Relaxed structures: amorphous SiO2/HfO2 with an oxide layer of 50% Li and 50% Te

Each slab has the added oxide between SiO2 below and HfO2 above. Learned potentials melted, quenched and relaxed it. DFT then relaxed only its middle, for up to 12 steps.

A slab (Hf24Li4O106Si24Te4), relaxed in r2SCAN:
162
Lattice="10.5 0 0 0 10.5 0 0 0 29" pbc="T T F"
O 8.038 7.598 5.385
O 9.515 9.741 5.408
O 1.297 8.131 5.471
O 1.598 0.231 5.635
O 1.614 5.299 5.588
O 8.597 4.931 5.771
O 2.584 2.646 5.884
O 6.602 9.758 5.864
Si 8.099 9.102 6.015
Si 0.568 9.525 5.968
O 4.185 0.449 6.346
Si 8.619 6.443 6.349
Si 1.216 6.733 6.311
O 0.085 3.268 6.383
Si 1.607 3.85 6.392
Si 2.69 1.112 6.467
Si 9.147 3.828 6.846
O 10.165 6.702 6.75
O 7.977 2.748 7.012
Si 5.559 10.349 7.004
O 2.138 6.81 7.646
O 8.351 9.051 7.627
O 0.426 9.484 7.594
O 7.773 6.522 7.722
O 6.371 1.012 7.751
O 2.039 4.202 7.911
O 2.243 1.185 8.037
O 9.152 0.88 8.212
Si 7.746 1.691 8.207
O 5.19 9.317 8.236
O 9.245 4.48 8.354
Si 9.56 9.828 8.382
Si 2.451 5.575 8.659
Si 8.066 5.465 8.902
O 4.051 5.562 8.904
O 6.657 4.666 8.981
Si 2.483 1.113 9.657
O 7.638 2.378 9.684
O 9.7 9.029 9.735
O 3.958 0.511 9.816
Si 5.095 9.853 9.776
Si 5.363 5.22 9.856
O 1.625 5.936 9.986
O 6.458 0.075 10.317
O 8.527 6.058 10.291
O 2.228 2.586 10.371
O 1.513 0.128 10.567
O 6.025 6.461 10.677
O 4.845 8.717 10.886
Te 9.089 2.189 10.966
O 4.891 4.153 10.98
Si 9.5 8.578 11.257
Si 7.482 6.611 11.432
Si 1.208 6.199 11.516
O 10.44 7.268 11.615
O 7.959 8.2 11.562
Si 6.447 0.702 11.828
O 9.029 3.793 11.849
Si 1.889 3.09 11.908
O 9.839 10.048 11.939
O 5.288 1.796 11.963
O 1.164 4.579 12.028
Si 0.86 0.146 12.075
O 7.886 1.331 12.216
O 2.293 7.098 12.327
Si 4.832 3.295 12.368
O 0.969 1.777 12.506
Si 5.031 8.847 12.517
O 3.241 3.193 12.771
O 7.632 5.983 12.864
O 3.594 9.432 12.941
O 6.127 10.008 12.864
Li 7.605 4.196 13.087
O 1.254 9.557 13.205
Si 2.404 8.409 13.335
O 5.252 7.569 13.449
O 5.745 3.824 13.577
Li 7.061 7.306 13.982
O 2.553 7.783 14.795
O 8.159 3.604 14.911
O 8.036 8.521 14.955
Te 9.966 3.408 15.21
Hf 4.44 7.459 15.45
Te 9.691 7.929 15.392
Li 6.148 0.236 15.454
Hf 6.154 3.912 15.656
O 5.385 5.73 15.742
O 5.57 2.069 15.925
O 5.347 9.113 15.867
O 10.251 4.995 16.086
O 10.424 9.531 16.062
O 9.449 7.37 17.247
O 3.95 7.57 17.434
O 7.133 3.671 17.494
O 6.827 0.275 17.697
O 1.595 0.522 17.67
O 1.696 3.809 17.691
O 4.55 3.828 17.697
O 4.287 0.398 17.766
O 6.588 7.45 17.788
Li 5.227 5.839 17.885
O 1.312 7.388 17.896
Hf 5.4 9.107 17.918
Hf 5.489 2.042 17.972
Te 0.51 2.177 17.95
Hf 0.267 5.592 18.062
Hf 0.255 9.208 18.057
O 9.711 0.815 18.415
O 9.827 3.539 18.631
Hf 3.17 3.994 19.218
O 9.19 5.773 19.215
Hf 2.896 7.377 19.229
Hf 7.882 7.356 19.186
O 9.171 9.021 19.244
Hf 7.973 0.237 19.293
Hf 2.971 0.38 19.282
Hf 7.924 4.056 19.251
O 4.017 5.764 19.44
O 4.021 9.085 19.508
O 4.06 2.143 19.567
O 1.421 2.085 19.652
O 6.965 2.139 19.651
O 1.485 5.561 19.696
O 1.496 9.26 19.686
O 6.769 5.614 19.763
O 6.698 9.151 19.75
O 2.641 0.394 21.383
O 7.891 0.393 21.387
O 2.639 3.893 21.385
O 7.891 3.893 21.389
O 2.641 7.393 21.382
O 7.893 7.392 21.388
O 0.113 0.393 21.576
O 5.363 0.393 21.58
O 0.111 3.894 21.58
O 5.361 3.891 21.579
O 0.112 7.394 21.579
O 5.365 7.392 21.579
Hf 1.227 2.144 21.866
Hf 6.479 2.143 21.872
Hf 1.226 5.645 21.866
Hf 6.478 5.641 21.87
Hf 1.228 9.143 21.864
Hf 6.479 9.143 21.869
Hf 3.891 0.391 22.969
Hf 9.144 0.392 22.97
Hf 3.89 3.891 22.97
Hf 9.141 3.892 22.973
Hf 3.892 7.392 22.966
Hf 9.142 7.393 22.972
O 2.596 2.145 23.341
O 7.848 2.145 23.347
O 2.595 5.647 23.34
O 7.846 5.644 23.346
O 2.597 9.146 23.339
O 7.847 9.146 23.345
O 5.038 2.142 23.396
O 10.289 2.141 23.393
O 5.036 5.641 23.392
O 10.289 5.643 23.394
O 5.038 9.141 23.392
O 10.29 9.143 23.392

A slab (Hf24Li4O106Si24Te4), relaxed in r2SCAN:
162
Lattice="10.5 0 0 0 10.5 0 0 0 29" pbc="T T F"
O 6.117 7.909 5.414
O 3.55 8.438 5.353
O 0.806 8.001 5.547
O 8.722 7.001 5.585
O 2.307 5.9 5.794
O 5.354 0.035 6.012
Si 2.321 7.546 5.975
Si 4.986 8.916 6.039
O 6.654 5.325 6.055
Si 7.18 6.887 6.145
O 6.625 2.439 6.417
Si 10.06 7.42 6.451
Si 6.469 0.862 6.937
O 7.717 10.283 6.881
O 0.992 3.598 6.988
Si 6.401 3.985 6.998
Si 1.484 5.181 7.042
O 0.138 6.085 7.212
O 9.618 8.591 7.503
O 4.889 4.062 7.567
O 7.299 7.582 7.631
O 2.421 7.739 7.59
O 4.834 8.659 7.646
Si 8.091 9.01 7.868
O 7.447 4.266 8.197
Si 1.266 2.675 8.323
O 2.571 5.163 8.268
O 0.709 1.144 8.435
Li 9.247 4.416 8.408
Si 3.432 8.661 8.44
O 2.777 10.134 8.432
O 2.889 2.609 8.514
O 6.251 1.048 8.562
Si 3.678 4.028 8.634
Si 1.506 0.06 9.345
O 0.391 3.535 9.405
O 7.842 9.522 9.352
Li 6.5 4.879 9.714
O 0.545 9.323 9.735
Si 6.84 0.212 9.867
O 3.478 8.081 9.928
O 4.33 4.402 10.054
O 5.58 10.034 10.601
O 1.965 0.739 10.729
O 7.722 1.036 10.931
Si 0.278 3.45 11.059
O 9.876 7.483 11.336
Si 0.185 8.885 11.272
O 9.896 2.185 11.404
O 10.114 4.874 11.353
O 5.907 5.772 11.41
Si 4.389 5.139 11.533
Si 3.096 7.888 11.501
O 1.762 3.18 11.649
O 3.251 6.279 11.716
O 1.646 8.492 11.909
O 9.816 10.082 11.932
Si 8.962 1.011 12.036
Si 2.352 1.68 11.985
O 6.729 8.135 12.03
O 3.937 1.628 12.138
Si 5.632 9.351 12.088
Si 9.725 6.161 12.263
O 4.159 8.72 12.373
Si 6.669 6.626 12.633
O 4.386 4.075 12.682
O 8.176 6.021 12.676
O 6.09 10.373 13.203
O 1.721 1.157 13.393
O 8.539 1.342 13.516
Te 5.115 2.424 13.532
O 0.176 6.152 13.58
O 5.928 6.544 14.019
O 9.682 3.746 14.601
Te 7.507 9.675 14.68
O 4.3 0.906 14.791
Te 2.563 0.188 14.866
O 6.773 3.325 14.959
O 4.277 3.424 15.03
Te 10.043 5.433 15.286
O 3.406 7.616 15.523
Hf 8.554 2.307 15.567
O 6.042 8.943 15.641
O 7.092 0.751 15.679
O 8.647 8.415 15.767
Li 2.546 3.247 15.941
Hf 5.213 7.112 15.92
Si 5.601 3.708 16.024
O 9.81 0.886 16.057
O 1.987 1.379 16.137
O 1.111 4.907 16.106
O 0.752 8.179 16.315
O 5.752 5.206 16.547
Si 9.76 8.28 16.93
Hf 5.594 0.515 17.236
O 5.529 2.659 17.253
Hf 2.579 8.157 17.271
O 8.282 3.096 17.416
O 4.013 9.812 17.38
Hf 0.458 0.817 17.653
O 9.425 6.878 17.706
O 2.933 3.444 17.767
O 4.603 7.255 17.863
O 0.319 2.83 18.012
O 9.688 9.505 17.983
Hf 1.333 4.557 18.238
O 2.156 6.432 18.172
O 1.751 9.88 18.192
O 6.928 10.061 18.157
Li 6.502 4.368 18.346
O 4.842 1.115 19.091
Hf 9.095 2.941 19.294
O 9.938 1.046 19.377
Hf 3.971 2.986 19.379
O 5.007 4.699 19.416
Hf 8.395 10.144 19.446
Hf 3.359 10.249 19.411
O 10.234 4.831 19.485
Hf 3.795 6.31 19.463
Hf 8.862 6.331 19.54
O 7.709 4.78 19.794
O 2.449 1.435 19.938
O 3 8.266 19.857
O 7.639 1.493 19.97
O 2.501 4.678 19.965
O 7.964 8.17 19.957
O 3.721 3.049 21.575
O 8.97 3.046 21.574
O 3.722 6.538 21.574
O 8.97 6.543 21.573
O 3.724 10.039 21.569
O 8.977 10.041 21.573
O 1.191 3.042 21.765
O 6.442 3.043 21.768
O 1.192 6.54 21.765
O 6.443 6.541 21.77
O 1.197 10.042 21.772
O 6.447 10.04 21.762
Hf 7.56 1.293 22.05
Hf 2.308 1.293 22.054
Hf 2.311 4.792 22.056
Hf 7.56 4.792 22.056
Hf 2.311 8.29 22.052
Hf 7.563 8.291 22.055
Hf 4.973 3.042 23.161
Hf 10.222 3.042 23.159
Hf 4.974 6.54 23.162
Hf 10.225 6.541 23.159
Hf 4.976 10.039 23.154
Hf 10.223 10.04 23.161
O 3.677 1.294 23.525
O 8.924 1.295 23.526
O 3.678 4.799 23.535
O 8.929 4.799 23.532
O 3.68 8.292 23.524
O 8.931 8.293 23.531
O 0.867 1.293 23.583
O 6.118 1.289 23.575
O 0.872 4.789 23.582
O 6.122 4.788 23.586
O 0.873 8.289 23.582
O 6.123 8.293 23.582

A slab (Hf24Li4O106Si24Te4), relaxed in r2SCAN:
162
Lattice="10.5 0 0 0 10.5 0 0 0 29" pbc="T T F"
O 10.174 3.996 5.336
O 0.719 6.55 5.404
O 10.313 9.225 5.497
O 7.575 3.194 5.638
O 9.475 1.37 5.728
O 2.319 4.42 5.715
O 6.128 1.006 5.814
Si 9.132 2.937 6.045
O 4.923 3.544 5.989
Si 0.816 5 5.969
Si 0.765 8.012 6.108
O 2.261 8.677 6.168
Si 6.217 2.586 6.315
O 4.152 6.164 6.257
Si 10.264 0.127 6.381
O 5.412 8.695 6.391
Si 3.755 4.588 6.488
O 3.888 0.28 6.568
O 1.303 0.606 6.597
Si 5.433 10.312 6.709
Si 2.505 10.096 6.97
Si 4.936 7.294 7.133
O 9.269 3.171 7.649
O 0.504 5.069 7.567
O 6.242 6.45 7.581
O 0.287 7.834 7.652
O 9.679 10.195 7.844
O 6.409 2.52 7.941
O 8.171 8.088 8.002
O 3.454 4.271 8.051
O 6.099 10.469 8.191
Si 9.75 4.507 8.434
O 4.032 7.667 8.438
Si 9.619 8.668 8.402
O 8.523 5.543 8.56
Si 7.463 6.754 8.573
O 2.544 9.824 8.562
Si 6.594 1.3 9.002
Si 4.18 4.481 9.519
Si 3.329 8.728 9.463
O 5.801 4.473 9.721
O 7.963 0.933 9.773
O 10.23 4.193 9.921
O 9.89 8.374 9.975
O 6.893 7.043 10.059
O 5.518 1.536 10.22
O 3.343 3.385 10.309
O 4.315 9.717 10.255
O 4.038 5.904 10.436
O 2.447 7.99 10.592
O 10.027 1.778 11.027
Si 4.555 0.565 11.082
Si 8.7 0.884 11.22
Te 5.814 5.971 11.207
Si 10.312 3.363 11.286
Si 9.782 8.463 11.584
O 3.299 1.38 11.719
Si 2.836 2.948 11.767
O 1.308 3.417 11.836
O 9.084 9.91 11.818
O 5.377 7.736 11.971
Si 2.267 7.855 12.209
O 8.754 7.39 12.293
O 9.276 3.938 12.407
O 0.695 8.313 12.374
O 5.328 10.486 12.397
O 7.851 1.442 12.464
O 2.389 6.339 12.81
O 3.584 3.877 12.891
O 3.31 8.817 13.031
Si 4.978 8.937 12.998
Li 6.231 1.655 13.276
Si 3.085 5.189 13.745
Li 7.703 9.597 13.691
O 1.679 1.897 13.884
Te 9.12 2.511 13.916
Te 8.901 6.656 14.135
O 7.298 2.969 14.337
O 4.485 5.8 14.296
O 7.095 5.959 14.311
O 5.875 9.011 14.29
O 8.532 8.261 14.936
O 2.112 4.744 14.959
Si 5.771 5.784 15.273
O 9.433 3.953 15.394
Te 2.17 1.298 15.497
O 8.727 1.222 15.572
Li 6.771 8.503 15.759
O 0.842 10.465 15.762
O 0.175 6.605 16.008
O 5.79 4.409 16.183
Hf 0.635 4.591 16.255
O 5.657 7.039 16.292
Hf 7.368 2.703 16.353
O 6.104 1.279 16.636
O 1.039 2.469 16.606
Hf 10.102 0.659 17.182
O 8.549 6.098 17.636
O 3.504 5.907 17.701
Hf 10.043 7.379 17.68
O 9.186 9.332 17.726
O 8.902 2.263 17.76
O 3.684 9.405 17.76
O 4.081 2.406 17.986
Hf 4.789 7.6 18.011
Hf 4.77 4.266 18.125
Hf 4.967 0.576 18.153
O 0.792 5.221 18.201
O 6.248 8.985 18.273
O 6.693 3.616 18.47
O 1.054 0.259 18.572
O 1.135 7.765 18.931
O 5.806 6.053 18.953
Hf 7.712 5.713 19.337
Hf 2.275 5.967 19.329
Hf 2.321 9.506 19.322
O 6.536 0.778 19.378
Hf 7.851 9.499 19.355
Li 2.801 2.303 19.548
Hf 7.919 2.33 19.478
O 3.533 4.326 19.8
O 3.587 7.627 19.8
O 8.641 7.597 19.792
O 3.668 0.501 19.855
O 9.004 0.601 19.882
O 8.816 4.134 19.939
O 2.395 2.396 21.508
O 7.646 2.398 21.513
O 2.386 5.881 21.511
O 7.636 5.882 21.513
O 2.393 9.385 21.51
O 7.645 9.385 21.511
O 4.92 2.391 21.706
O 10.169 2.387 21.703
O 4.912 5.89 21.712
O 10.163 5.884 21.707
O 4.915 9.386 21.706
O 10.169 9.382 21.699
Hf 3.805 0.64 21.994
Hf 9.056 0.634 21.993
Hf 3.799 4.138 21.998
Hf 9.046 4.134 21.999
Hf 3.799 7.637 21.998
Hf 9.051 7.633 21.995
Hf 1.137 2.387 23.091
Hf 6.388 2.39 23.095
Hf 1.132 5.882 23.095
Hf 6.383 5.887 23.099
Hf 1.135 9.382 23.091
Hf 6.386 9.387 23.093
O 2.427 0.639 23.459
O 5.239 0.638 23.521
O 7.679 0.639 23.46
O 10.488 0.632 23.518
O 2.423 4.136 23.469
O 5.232 4.138 23.527
O 7.673 4.138 23.474
O 10.482 4.134 23.525
O 2.424 7.635 23.466
O 5.234 7.642 23.528
O 7.676 7.635 23.464
O 10.484 7.635 23.523

A slab (Hf24Li4O106Si24Te4), relaxed in r2SCAN:
162
Lattice="10.5 0 0 0 10.5 0 0 0 29" pbc="T T F"
O 3.506 0.895 5.329
O 6.03 0.002 5.456
O 0.724 1.404 5.479
O 8.492 1.073 5.557
O 3.828 8.836 5.768
Si 4.524 10.298 5.992
Si 2.151 1.126 6.212
Si 9.848 1.529 6.336
O 1.508 7.546 6.329
Si 7.138 0.727 6.402
O 4.62 3.964 6.441
O 7.426 4.479 6.385
O 1.972 4.996 6.538
O 9.909 5.659 6.619
O 9.697 3.078 6.743
Si 2.565 8.672 6.812
O 1.912 10.171 6.934
O 6.497 2.115 6.972
Si 6.124 3.7 7.044
Si 0.924 6.165 7.003
O 2.488 2.455 7.108
Si 3.104 3.962 7.108
Si 8.919 4.444 7.091
O 4.598 0.019 7.63
O 9.974 0.565 7.649
O 7.571 10.186 7.585
O 3.237 8.404 8.286
Si 8.942 10.105 8.467
O 6.092 4.233 8.587
O 3.309 4.565 8.573
O 0.801 6.593 8.572
O 8.658 4.427 8.709
O 9.435 8.549 8.702
Si 4.135 9.627 8.915
Li 3.592 6.639 9.192
Si 0.025 7.711 9.494
O 5.486 9.212 9.618
Si 7.34 4.038 9.665
O 8.817 0.166 9.927
O 1.088 8.813 9.9
O 1.114 3.699 9.976
O 3.141 10.344 9.992
O 7.818 2.564 10.132
Si 2.583 4.287 10.072
Li 10.201 4.884 10.07
O 4.987 6.757 10.218
Li 1.606 2.027 10.742
O 3.526 3.076 10.675
O 9.854 6.871 10.695
Si 8.165 1.213 10.942
O 2.568 5.732 10.892
Si 2.097 9.523 10.926
O 7.215 4.871 11.03
Te 6.112 7.88 11.098
O 6.764 0.648 11.398
O 1.299 0.264 11.658
O 2.692 8.291 11.793
O 9.338 1.235 12.081
Si 4.046 2.847 12.223
Si 2.364 6.726 12.232
O 9.967 9.047 12.197
Si 9.868 7.396 12.328
O 5.239 9.207 12.309
O 5.205 3.918 12.446
O 4.516 1.318 12.49
Si 6.42 5.039 12.516
Si 10.396 0.057 12.555
Si 5.743 0.228 12.564
O 5.916 6.563 12.596
O 0.823 6.755 12.723
O 2.561 3.095 12.927
O 8.624 6.986 13.137
O 3.245 6.217 13.456
O 7.256 4.657 13.85
O 6.613 0.325 13.898
O 0.27 0.286 14.073
Te 1.719 2.851 14.657
Li 8.012 7.827 14.66
Si 3.37 5.701 15.012
O 3.094 1.728 15.119
O 2.176 4.566 15.217
O 4.773 4.939 15.209
Si 6.854 0.521 15.508
O 6.209 7.198 15.549
Hf 6.647 5.274 15.648
O 9.416 8.328 15.837
Te 3.729 10.283 15.831
O 8.427 0.458 15.858
O 6.165 1.914 15.925
Hf 10.277 10.054 15.907
O 1.953 9.594 16.033
O 3.049 6.859 16.054
O 5.962 9.848 16.21
O 3.908 0.908 17.337
O 0.251 1.138 17.263
O 6.915 4.011 17.295
O 7.749 6.346 17.294
Hf 5.938 7.961 17.351
O 0.45 6.547 17.497
O 3.992 8.886 17.453
O 0.308 3.746 17.614
O 3.924 3.804 17.592
Hf 2.052 7.813 17.555
Hf 5.424 2.584 17.676
Te 9.384 2.511 17.778
O 7.609 8.918 17.811
O 0.347 9.095 17.766
Hf 9.266 7.656 17.926
O 5.52 6.314 18.601
O 2.44 6.343 18.905
O 5.852 1.075 19.02
Hf 0.603 5.147 19.047
Hf 7.37 5.149 19.002
Hf 3.907 4.971 19.144
Hf 0.578 0.021 19.197
O 9.141 1.062 19.157
Hf 3.88 10.307 19.151
Hf 7.43 10.272 19.263
O 2.255 0.971 19.408
O 8.986 3.664 19.418
O 9.207 6.183 19.366
O 2.272 8.975 19.461
O 5.72 3.83 19.576
O 5.672 9.058 19.596
O 2.159 3.947 19.694
O 9.232 9.009 19.672
O 0.452 4.933 21.247
O 3.937 4.933 21.247
O 7.441 4.932 21.242
O 0.45 10.184 21.25
O 3.945 10.182 21.254
O 7.449 10.183 21.256
O 0.451 2.406 21.449
O 3.948 2.406 21.447
O 7.453 2.407 21.444
O 0.445 7.658 21.442
O 3.944 7.657 21.448
O 7.446 7.656 21.439
Hf 2.199 3.524 21.735
Hf 5.698 3.522 21.728
Hf 9.202 3.521 21.731
Hf 2.195 8.774 21.735
Hf 5.696 8.774 21.738
Hf 9.197 8.774 21.734
Hf 0.451 0.935 22.838
Hf 3.95 0.937 22.838
Hf 7.451 0.939 22.838
Hf 0.445 6.188 22.832
Hf 3.942 6.184 22.832
Hf 7.444 6.187 22.827
O 2.195 4.894 23.209
O 5.692 4.893 23.197
O 9.195 4.896 23.198
O 2.197 10.143 23.21
O 5.699 10.144 23.211
O 9.204 10.144 23.208
O 2.201 2.086 23.265
O 5.702 2.086 23.258
O 9.2 2.087 23.265
O 2.191 7.337 23.262
O 5.697 7.334 23.26
O 9.192 7.336 23.259

A slab (Hf24Li4O106Si24Te4), relaxed in r2SCAN:
162
Lattice="10.5 0 0 0 10.5 0 0 0 29" pbc="T T F"
O 4.682 3.587 5.386
O 3.889 1.062 5.471
O 7.399 4.626 5.498
O 5.248 6.187 5.464
O 4.439 8.883 5.561
O 2.062 2.992 5.823
O 0.279 1.008 5.903
Si 5.783 4.693 5.882
Si 3.622 2.554 6.109
O 9.86 3.636 6.074
O 9.553 6.292 6.232
O 8.658 9.953 6.159
Si 5.192 7.603 6.259
Si 4.602 10.347 6.268
O 6.201 0.14 6.435
Si 0.587 2.57 6.395
Si 8.778 4.847 6.399
O 6.732 8.081 6.536
O 0.325 8.695 6.67
Si 10.162 10.208 6.7
Si 7.301 9.563 6.938
Si 10.303 7.266 7.324
O 5.727 4.439 7.474
O 4.367 7.405 7.629
O 3.867 2.398 7.729
O 4.069 10.345 7.813
O 8.222 4.952 7.946
O 1.017 6.368 7.94
O 0.714 2.523 8.011
O 10.142 0.188 8.255
O 7.586 9.566 8.541
Si 6.739 4.906 8.632
O 9.318 7.638 8.568
Si 4.22 1.172 8.755
Si 10.347 1.604 9.022
O 8.836 2.159 9.132
Si 4.479 6.776 9.102
O 5.909 6.069 9.329
O 3.123 5.911 9.447
O 5.611 1.092 9.542
Si 1.559 6.452 9.509
Si 8.553 8.697 9.524
O 6.91 3.811 9.835
O 3.063 1.371 9.854
O 4.647 8.041 10.105
O 1.746 7.926 10.213
O 0.512 1.45 10.444
Si 8.063 2.811 10.386
O 0.42 5.635 10.362
O 7.599 7.76 10.416
O 9.451 9.44 10.669
Si 1.996 1.281 11.042
Si 5.926 0.935 11.134
O 9.209 3.639 11.171
O 7.398 1.617 11.29
Si 9.959 5.021 11.541
Si 4.998 8.393 11.64
O 5.696 9.892 11.635
O 2.155 10.291 11.599
Si 2.03 8.686 11.652
O 4.875 1.865 11.933
Si 7.682 7.263 11.935
O 8.66 5.944 11.985
O 2.096 2.489 12.13
O 6.075 7.314 12.329
O 3.489 8.251 12.318
Si 9.731 9.278 12.304
O 0.647 8.422 12.482
O 0.524 4.694 12.723
O 8.523 8.285 12.891
O 9.654 0.103 13.132
Te 4.517 3.225 13.223
Si 1.149 3.269 13.293
O 6.368 3.693 13.598
O 10.418 2.422 13.791
O 2.274 3.543 14.429
O 4.373 1.997 14.548
Te 7.956 3.695 14.724
O 5.752 8.863 14.858
O 1.719 0.206 14.958
Hf 10.163 0.766 15.046
Li 9.584 7.639 14.958
Li 4.894 7.292 15.347
O 10.187 9.267 15.441
O 7.998 2 15.514
O 0.712 6.956 15.6
Te 7.349 9.348 15.609
Hf 2.659 1.815 15.837
Li 4.405 9.745 15.797
O 3.313 8.113 16.021
O 7.296 4.731 16.085
O 7.937 7.611 16.076
Hf 1.499 8.947 16.246
O 0.635 2.191 16.306
Te 0.678 5.244 16.286
O 4.128 0.789 16.722
O 9.321 0.498 17.095
O 5.367 6.479 17.092
O 6.587 10.023 17.261
O 2.155 5.494 17.435
O 1.776 0.135 17.523
O 2.916 2.986 17.5
O 9.685 5.468 17.459
Hf 7.273 6.289 17.598
Hf 7.633 1.404 17.851
Hf 3.59 7.032 17.895
O 6.167 2.709 17.993
Hf 0.242 1.497 18.186
O 1.762 8.162 18.178
Hf 4.406 1.953 18.364
O 8.967 2.604 18.633
O 7.186 7.83 18.877
O 4.247 8.612 18.915
O 0.773 3.201 19.109
Hf 2.469 4.32 19.3
Hf 9.596 4.457 19.336
O 7.664 5.216 19.29
Hf 6.1 9.321 19.316
Hf 2.375 9.724 19.292
O 7.277 0.479 19.596
Li 5.927 4.025 19.603
O 3.757 5.923 19.559
O 4.053 0.438 19.677
O 0.747 0.37 19.778
O 4.055 3.257 19.793
O 0.656 5.601 19.819
O 2.335 4.456 21.392
O 5.834 4.455 21.392
O 9.329 4.457 21.395
O 2.344 9.706 21.389
O 5.846 9.705 21.393
O 9.34 9.708 21.389
O 2.337 1.735 21.582
O 5.838 1.734 21.589
O 9.337 1.738 21.586
O 2.338 6.984 21.586
O 5.84 6.985 21.588
O 9.339 6.985 21.587
Hf 0.587 0.623 21.868
Hf 4.088 0.621 21.872
Hf 7.588 0.621 21.875
Hf 0.587 5.871 21.875
Hf 4.088 5.871 21.873
Hf 7.587 5.87 21.877
Hf 2.335 3.207 22.976
Hf 5.834 3.209 22.978
Hf 9.335 3.207 22.979
Hf 2.341 8.459 22.974
Hf 5.843 8.458 22.979
Hf 9.341 8.458 22.976
O 0.58 4.503 23.349
O 4.083 4.506 23.35
O 0.591 9.754 23.341
O 4.093 9.757 23.35
O 0.587 2.06 23.399
O 4.082 2.063 23.398
O 7.586 2.061 23.403
O 7.578 4.503 23.353
O 0.592 7.312 23.402
O 4.09 7.315 23.398
O 7.592 7.311 23.404
O 7.594 9.754 23.352

A slab (Hf24Li4O106Si24Te4), relaxed in r2SCAN:
162
Lattice="10.5 0 0 0 10.5 0 0 0 29" pbc="T T F"
O 6.951 3.549 5.296
O 6.337 0.711 5.365
O 8.089 6.135 5.621
O 4.456 2.57 5.666
O 9.718 8.455 5.678
Si 6.037 2.273 5.807
O 7.079 8.586 5.848
O 1.895 8.942 5.83
O 0.237 0.528 5.973
Si 8.378 7.651 6.213
O 2.039 2.406 6.303
Si 7.242 4.876 6.268
Si 0.393 9.435 6.272
O 4.548 9.423 6.337
Si 6.135 9.835 6.287
O 3.613 6.975 6.357
O 5.799 5.492 6.662
Si 3.227 8.515 6.685
O 9.952 2.892 6.794
Si 0.662 1.818 6.879
Si 3.451 2.865 6.922
O 3.433 4.455 7.204
Si 4.321 5.8 7.228
O 6.229 2.314 7.405
O 8.01 4.345 7.613
O 8.595 7.397 7.801
O 6.647 10.227 7.784
O 0.296 9.447 7.885
Si 8.977 3.139 8.076
O 3.767 2.085 8.339
O 2.76 8.645 8.259
Si 6.831 1.205 8.405
O 0.946 1.65 8.49
O 8.358 1.677 8.508
O 4.397 6.359 8.724
Si 1.286 8.733 8.946
O 0.512 7.299 9.123
O 9.97 3.635 9.243
Si 9.353 7.311 9.245
O 5.806 1.392 9.682
Si 1.299 0.97 9.949
Li 1.967 4.422 9.939
Si 4.209 2.147 9.968
O 6.276 7.753 9.997
O 9.043 5.974 10.112
O 1.276 9.839 10.121
O 3.719 3.788 10.199
Si 5.037 6.721 10.156
O 8.902 8.556 10.171
O 2.789 1.356 10.497
O 0.012 1.582 10.814
Si 10 3.135 10.781
O 5.611 5.387 10.912
O 3.885 7.384 11.112
O 8.538 3.799 11.309
O 0.757 3.989 11.45
Te 7.353 8.582 11.423
O 4.956 2.378 11.632
Si 8.655 5.515 11.625
Te 4.557 4.199 12.031
Li 6.945 2.486 12.06
O 7.739 6.804 12.154
Si 4.118 8.097 12.577
O 5.657 8.552 12.748
O 3.025 9.306 12.709
O 9.721 5.4 12.855
O 6.313 4.124 12.974
Si 0.231 4.105 13.055
O 10.026 2.682 13.282
O 8.259 9.873 13.489
O 0.585 0.036 13.643
O 3.783 6.951 13.682
Te 2.398 0.196 13.888
Hf 9.189 0.936 14.115
O 7.462 2.108 14.095
O 1.383 4.404 14.108
Li 7.008 8.632 14.308
Si 6.661 3.476 14.475
O 5.249 3.337 15.225
O 7.693 4.515 15.207
Si 3.654 6.923 15.293
O 2.534 9.71 15.437
O 7.157 7.132 15.451
O 9.764 6.157 15.698
O 2.096 6.662 15.674
Si 8.153 5.915 15.876
O 4.529 5.764 16.011
O 4.45 8.217 15.965
O 9.579 0.852 16.094
Hf 1.097 4.684 16.063
O 10.134 3.419 16.471
Te 0.431 7.71 16.682
O 2.53 3.775 17.004
Hf 4.572 3.835 17.084
Si 9.678 2.052 17.183
Hf 5.858 7.055 17.16
O 2.712 0.928 17.439
Hf 3.478 9.595 17.371
O 7.773 5.924 17.483
O 5.83 2.394 17.552
O 0.795 6.05 17.687
O 1.786 8.7 17.914
O 6.869 8.732 17.854
Li 8.495 9.598 18.003
O 8.324 1.959 18.096
O 9.801 8.211 18.164
O 5.541 5.229 18.262
O 0.178 1.895 18.506
O 4.499 7.978 18.511
O 4.663 0.005 18.918
Hf 2.189 1.864 19.046
O 3.929 2.844 19.223
Hf 5.616 1.834 19.358
O 9.231 4.682 19.437
Hf 7.295 5.245 19.363
Hf 5.894 8.963 19.543
Hf 0.534 5.303 19.618
Hf 0.549 9.005 19.623
O 9.487 10.292 19.731
Hf 8.992 1.615 19.909
O 1.757 0.113 20.062
O 6.989 0.319 20.097
O 6.981 3.342 20.109
O 1.515 3.67 20.06
O 6.897 7.095 20.087
O 1.226 7.145 20.151
O 0.259 1.862 21.734
O 5.508 1.862 21.741
O 0.259 5.363 21.735
O 5.508 5.362 21.741
O 0.26 8.861 21.736
O 5.509 8.861 21.74
O 2.786 1.857 21.936
O 8.034 1.857 21.936
O 2.787 5.357 21.934
O 8.035 5.358 21.935
O 2.788 8.857 21.932
O 8.037 8.856 21.936
Hf 1.675 0.107 22.219
Hf 6.924 0.106 22.225
Hf 1.674 3.607 22.219
Hf 6.923 3.607 22.224
Hf 1.674 7.107 22.218
Hf 6.923 7.107 22.224
Hf 4.259 1.856 23.325
Hf 9.512 1.856 23.32
Hf 4.258 5.356 23.325
Hf 9.511 5.357 23.321
Hf 4.259 8.855 23.323
Hf 9.512 8.855 23.322
O 0.306 0.111 23.692
O 3.114 0.106 23.747
O 5.555 0.109 23.697
O 8.366 0.106 23.748
O 0.306 3.608 23.691
O 3.114 3.608 23.747
O 5.555 3.609 23.698
O 8.366 3.607 23.747
O 0.307 7.11 23.693
O 3.113 7.107 23.746
O 5.555 7.11 23.698
O 8.366 7.106 23.749
